Relaxed structures: Pm-3m CsPbBr3(110) on P63/mmc WSe2(0001)

2 cells of CsPbBr3(110) on 10 of WSe2(0001), with [001] along [1-100]; the film is strained by −0.8% and −2.8% in the plane and +1.6% along its normal. The learned potential PET-MAD placed the film on the substrate, for up to three pairs of terminations. DFT then relaxed up to 6 Å on each side of the interface, with the rest of the substrate held and the rest of the film rigid, and the same atoms of each slab alone.

The interface (30 Br, 10 Cs, 10 Pb, 80 Se and 40 W atoms), relaxed in r2SCAN+rVV10:
170
Lattice="0 5.7146 0 -16.4966 0 0 0 0 60.48" pbc="T T F"
Se -14.841 0.946 7.555
Se -11.541 0.946 7.555
Se -8.242 0.946 7.555
Se -4.942 0.946 7.555
Se -1.643 0.946 7.555
Se -16.49 3.803 7.555
Se -13.191 3.803 7.555
Se -9.892 3.803 7.555
Se -6.592 3.803 7.555
Se -3.293 3.803 7.555
W -16.493 1.898 9.219
W -13.194 1.898 9.219
W -9.894 1.898 9.219
W -6.595 1.898 9.219
W -3.296 1.898 9.219
W -14.843 4.755 9.219
W -11.544 4.755 9.219
W -8.245 4.755 9.219
W -4.945 4.755 9.219
W -1.646 4.755 9.219
Se -14.843 0.945 10.879
Se -11.544 0.945 10.879
Se -8.245 0.945 10.879
Se -4.945 0.945 10.879
Se -1.646 0.945 10.879
Se -16.493 3.803 10.879
Se -13.193 3.803 10.879
Se -9.894 3.803 10.879
Se -6.595 3.803 10.879
Se -3.296 3.803 10.879
Se -13.197 1.905 14.195
Se -9.898 1.905 14.195
Se -6.599 1.905 14.195
Se -3.299 1.905 14.195
Se 0 1.905 14.195
Se -14.847 4.762 14.195
Se -11.548 4.762 14.195
Se -8.248 4.762 14.195
Se -4.949 4.762 14.195
Se -1.65 4.762 14.195
W -14.847 0.952 15.861
W -11.548 0.952 15.861
W -8.248 0.952 15.861
W -4.949 0.952 15.861
W -1.65 0.952 15.861
W -13.197 3.81 15.861
W -9.898 3.81 15.861
W -6.599 3.81 15.861
W -3.299 3.81 15.861
W 0 3.81 15.861
Se -13.197 1.905 17.528
Se -9.898 1.905 17.528
Se -6.599 1.905 17.528
Se -3.299 1.905 17.528
Se 0 1.905 17.528
Se -14.847 4.762 17.528
Se -11.548 4.762 17.528
Se -8.248 4.762 17.528
Se -4.949 4.762 17.528
Se -1.65 4.762 17.528
Se -14.847 0.952 20.737
Se -11.548 0.952 20.737
Se -8.248 0.952 20.737
Se -4.949 0.952 20.737
Se -1.65 0.952 20.737
Se -13.197 3.81 20.737
Se -9.898 3.81 20.737
Se -6.599 3.81 20.737
Se -3.299 3.81 20.737
Se 0 3.81 20.737
W -13.197 1.905 22.403
W -9.898 1.905 22.403
W -6.599 1.905 22.403
W -3.299 1.905 22.403
W 0 1.905 22.403
W -14.847 4.762 22.403
W -11.548 4.762 22.403
W -8.248 4.762 22.403
W -4.949 4.762 22.403
W -1.65 4.762 22.403
Se -14.847 0.952 24.069
Se -11.548 0.952 24.069
Se -8.248 0.952 24.069
Se -4.949 0.952 24.069
Se -1.65 0.952 24.069
Se -13.197 3.81 24.069
Se -9.898 3.81 24.069
Se -6.599 3.81 24.069
Se -3.299 3.81 24.069
Se 0 3.81 24.069
Se -13.236 1.924 27.36
Se -9.936 1.919 27.355
Se -6.635 1.924 27.362
Se -3.343 1.931 27.359
Se -0.034 1.931 27.358
Se -14.886 4.782 27.363
Se -11.585 4.772 27.36
Se -8.286 4.772 27.361
Se -4.987 4.782 27.366
Se -1.688 4.787 27.359
W -14.884 0.972 29.026
W -11.587 0.964 29.02
W -8.285 0.966 29.02
W -4.988 0.973 29.03
W -1.688 0.985 29.019
W -13.236 3.828 29.028
W -9.937 3.821 29.032
W -6.636 3.826 29.032
W -3.336 3.833 29.031
W -0.039 3.834 29.03
Se -13.232 1.922 30.695
Se -9.938 1.904 30.678
Se -6.641 1.921 30.699
Se -3.342 1.926 30.693
Se -0.034 1.925 30.689
Se -14.887 4.783 30.699
Se -11.587 4.779 30.695
Se -8.287 4.781 30.693
Se -4.986 4.781 30.701
Se -1.687 4.807 30.68
Br -1.597 3.175 33.682
Br -9.835 3.459 33.734
Pb -4.27 3.302 34.544
Pb -12.522 3.332 34.563
Br -12.954 0.454 34.881
Br -4.635 0.465 34.906
Cs -0.27 0.354 35.227
Cs -8.442 0.564 35.208
Br -15.033 3.258 36.69
Br -6.756 3.376 36.707
Br -11.343 3.298 37.143
Br -3.068 3.341 37.116
Cs -12.953 0.462 38.865
Br -8.829 0.462 38.865
Cs -4.705 0.462 38.865
Br -0.581 0.462 38.865
Pb -8.829 3.319 38.865
Pb -0.581 3.319 38.865
Br -15.015 3.319 40.976
Br -10.891 3.319 40.976
Br -6.767 3.319 40.976
Br -2.643 3.319 40.976
Br -12.953 0.462 43.088
Cs -8.829 0.462 43.088
Br -4.705 0.462 43.088
Cs -0.581 0.462 43.088
Pb -12.953 3.319 43.088
Pb -4.705 3.319 43.088
Br -15.015 3.319 45.199
Br -10.891 3.319 45.199
Br -6.767 3.319 45.199
Br -2.643 3.319 45.199
Cs -12.953 0.462 47.311
Br -8.829 0.462 47.311
Cs -4.705 0.462 47.311
Br -0.581 0.462 47.311
Pb -8.829 3.319 47.311
Pb -0.581 3.319 47.311
Br -11.261 3.318 49.157
Br -3.013 3.318 49.157
Br -15.143 3.316 49.541
Br -6.894 3.316 49.541
Cs -8.824 0.461 51.012
Cs -0.576 0.461 51.012
Br -12.95 0.458 51.202
Br -4.702 0.458 51.202
Pb -12.57 3.316 51.684
Pb -4.322 3.316 51.684
Br -10.064 3.316 52.914
Br -1.816 3.316 52.914

The strained slab of Pm-3m CsPbBr3(110) alone (30 Br, 10 Cs and 10 Pb atoms), relaxed in r2SCAN+rVV10:
50
Lattice="0 5.7146 0 -16.4966 0 0 0 0 33.6" pbc="T T F"
Br -10.088 3.321 6.978
Br -1.84 3.321 6.978
Pb -12.595 3.323 8.209
Pb -4.347 3.323 8.21
Br -12.967 0.465 8.692
Br -4.718 0.465 8.692
Cs -8.847 0.465 8.87
Cs -0.599 0.465 8.871
Br -15.168 3.32 10.33
Br -6.92 3.32 10.33
Br -11.279 3.322 10.739
Br -3.031 3.322 10.739
Cs -12.964 0.466 12.573
Br -8.84 0.466 12.573
Cs -4.716 0.466 12.573
Br -0.592 0.466 12.573
Pb -8.84 3.323 12.573
Pb -0.592 3.323 12.573
Br -15.026 3.323 14.685
Br -10.902 3.323 14.685
Br -6.778 3.323 14.685
Br -2.654 3.323 14.685
Br -12.964 0.466 16.796
Cs -8.84 0.466 16.796
Br -4.716 0.466 16.796
Cs -0.592 0.466 16.796
Pb -12.964 3.323 16.796
Pb -4.716 3.323 16.796
Br -15.026 3.323 18.907
Br -10.902 3.323 18.907
Br -6.778 3.323 18.907
Br -2.654 3.323 18.907
Cs -12.964 0.466 21.019
Br -8.84 0.466 21.019
Cs -4.716 0.466 21.019
Br -0.592 0.466 21.019
Pb -8.84 3.323 21.019
Pb -0.592 3.323 21.019
Br -11.272 3.322 22.865
Br -3.024 3.322 22.865
Br -15.154 3.32 23.25
Br -6.905 3.32 23.25
Cs -8.835 0.465 24.72
Cs -0.587 0.465 24.72
Br -12.962 0.462 24.91
Br -4.713 0.462 24.91
Pb -12.581 3.32 25.392
Pb -4.333 3.32 25.392
Br -10.075 3.321 26.622
Br -1.827 3.321 26.622
